Relaxed structures: P63/mmc Hf(10-10) on P21/m Nb2Se3(10-1)

6 cells of Hf(10-10) on 3 of Nb2Se3(10-1), with [1-210] along [101]; the film is strained by +4.4% and +3.1% in the plane and −1.8% along its normal. The learned potential PET-MAD placed the film on the substrate, for up to three pairs of terminations. DFT then relaxed up to 6 Å on each side of the interface, with the rest of the substrate held and the rest of the film rigid, and the same atoms of each slab alone.

The interface (Hf60Nb24Se36), relaxed in r2SCAN+rVV10:
120
Lattice="0 9.9641 0 -10.3585 0 0 0 0 35.84" pbc="T T F"
Se -7.769 6.445 6.605
Se -4.316 6.445 6.605
Se -0.863 6.445 6.605
Se -9.489 9.724 6.742
Se -6.037 9.724 6.742
Se -2.584 9.724 6.742
Se -9.49 3.458 7.104
Se -6.037 3.458 7.104
Se -2.584 3.458 7.104
Nb -7.763 1.621 7.572
Nb -4.31 1.621 7.572
Nb -0.857 1.621 7.572
Nb -7.767 8.319 8.316
Nb -4.314 8.319 8.316
Nb -0.861 8.319 8.316
Nb -9.496 5.904 8.447
Nb -6.044 5.904 8.447
Nb -2.591 5.904 8.447
Nb -9.493 2.658 9.617
Nb -6.04 2.658 9.617
Nb -2.587 2.658 9.617
Se -7.766 0.767 9.909
Se -4.313 0.767 9.909
Se -0.861 0.767 9.909
Se -9.493 7.795 10.116
Se -6.04 7.795 10.116
Se -2.587 7.795 10.116
Se -7.764 4.665 10.263
Se -4.311 4.665 10.263
Se -0.858 4.665 10.263
Se -9.509 2.527 12.566
Se -6.022 2.527 12.565
Se -2.587 2.515 12.59
Se -7.766 9.229 12.596
Se -4.278 9.345 12.646
Se -0.896 9.345 12.646
Se -9.532 6.362 13.007
Se -6 6.362 13.007
Se -2.586 6.41 13.088
Nb -7.766 4.5 13.248
Nb -4.253 4.495 13.354
Nb -0.919 4.495 13.357
Nb -7.765 1.2 14.225
Nb -4.326 1.27 14.332
Nb -0.847 1.271 14.332
Nb -9.511 8.804 14.385
Nb -6.02 8.804 14.384
Nb -2.587 8.894 14.469
Nb -9.243 5.519 15.43
Nb -6.29 5.519 15.429
Nb -2.585 5.527 15.482
Se -7.766 3.474 15.658
Se -4.378 3.744 15.883
Se -0.794 3.744 15.888
Se -7.766 7.625 16.048
Se -4.322 7.426 16.068
Se -0.852 7.427 16.067
Se -9.367 0.645 16.179
Se -6.164 0.643 16.179
Se -2.587 0.843 16.191
Hf -5.019 2.127 18.001
Hf -0.148 2.126 18.006
Hf -5.014 5.481 18.023
Hf -0.154 5.487 18.027
Hf -10.108 8.767 18.06
Hf -5.415 8.77 18.063
Hf -7.764 3.897 18.341
Hf -2.584 7.325 18.412
Hf -7.763 0.854 18.608
Hf -2.584 3.959 18.559
Hf -7.763 6.823 18.584
Hf -2.587 0.377 18.798
Hf -10.28 3.786 20.506
Hf -5.253 3.784 20.507
Hf -5.129 7.119 20.526
Hf -0.053 7.128 20.527
Hf -5.154 0.48 20.56
Hf -0.025 0.472 20.561
Hf -7.767 8.796 21.063
Hf -2.587 2.197 21.225
Hf -2.588 5.449 21.231
Hf -7.769 2.118 21.341
Hf -7.768 5.484 21.319
Hf -2.592 8.785 21.364
Hf -10.357 2.133 23.166
Hf -5.178 2.133 23.166
Hf -10.357 5.454 23.166
Hf -5.178 5.454 23.166
Hf -10.357 8.775 23.166
Hf -5.178 8.775 23.166
Hf -7.768 0.473 24.016
Hf -2.588 0.473 24.016
Hf -7.768 3.795 24.016
Hf -2.588 3.795 24.016
Hf -7.768 7.116 24.016
Hf -2.588 7.116 24.016
Hf -5.184 0.473 25.889
Hf -0.005 0.473 25.889
Hf -5.184 3.794 25.889
Hf -0.005 3.794 25.889
Hf -5.184 7.116 25.889
Hf -0.005 7.116 25.889
Hf -7.77 2.133 26.725
Hf -2.591 2.133 26.725
Hf -7.77 5.454 26.725
Hf -2.591 5.454 26.725
Hf -7.77 8.776 26.725
Hf -2.591 8.776 26.725
Hf -5.178 2.13 28.521
Hf 0.001 2.13 28.521
Hf -5.178 5.452 28.521
Hf 0.001 5.452 28.521
Hf -5.178 8.773 28.521
Hf 0.001 8.773 28.521
Hf -7.771 0.468 29.292
Hf -2.591 0.468 29.292
Hf -7.771 3.79 29.292
Hf -2.591 3.79 29.292
Hf -7.771 7.111 29.292
Hf -2.591 7.111 29.292

The strained slab of P63/mmc Hf(10-10) alone (Hf60), relaxed in r2SCAN+rVV10:
60
Lattice="0 9.9641 0 -10.3585 0 0 0 0 25.6" pbc="T T F"
Hf -5.187 2.085 7.106
Hf -0.008 2.088 7.106
Hf -5.189 5.417 7.106
Hf -0.012 5.401 7.106
Hf -5.189 8.723 7.106
Hf -0.008 8.734 7.106
Hf -7.774 0.426 7.877
Hf -2.595 0.425 7.877
Hf -7.773 3.747 7.876
Hf -2.596 3.747 7.877
Hf -7.774 7.068 7.876
Hf -2.593 7.069 7.876
Hf -5.184 0.424 9.682
Hf -0.005 0.427 9.684
Hf -5.184 3.748 9.682
Hf -0.005 3.745 9.684
Hf -5.183 7.069 9.684
Hf -0.004 7.068 9.682
Hf -7.773 2.087 10.49
Hf -2.596 2.087 10.49
Hf -7.773 5.408 10.49
Hf -2.593 5.408 10.49
Hf -7.774 8.73 10.49
Hf -2.593 8.729 10.49
Hf -5.182 2.086 12.374
Hf -0.003 2.086 12.374
Hf -5.182 5.407 12.374
Hf -0.003 5.407 12.374
Hf -5.182 8.729 12.374
Hf -0.003 8.729 12.374
Hf -7.772 0.426 13.223
Hf -2.593 0.426 13.223
Hf -7.772 3.748 13.223
Hf -2.593 3.748 13.223
Hf -7.772 7.069 13.223
Hf -2.593 7.069 13.223
Hf -5.189 0.426 15.096
Hf -0.009 0.426 15.096
Hf -5.189 3.747 15.096
Hf -0.009 3.747 15.096
Hf -5.189 7.069 15.096
Hf -0.009 7.069 15.096
Hf -7.775 2.086 15.932
Hf -2.595 2.086 15.932
Hf -7.775 5.407 15.932
Hf -2.595 5.407 15.932
Hf -7.775 8.729 15.932
Hf -2.595 8.729 15.932
Hf -5.183 2.083 17.728
Hf -0.004 2.083 17.728
Hf -5.183 5.404 17.728
Hf -0.004 5.404 17.728
Hf -5.183 8.726 17.728
Hf -0.004 8.726 17.728
Hf -7.775 0.421 18.5
Hf -2.596 0.421 18.5
Hf -7.775 3.743 18.5
Hf -2.596 3.743 18.5
Hf -7.775 7.064 18.5
Hf -2.596 7.064 18.5
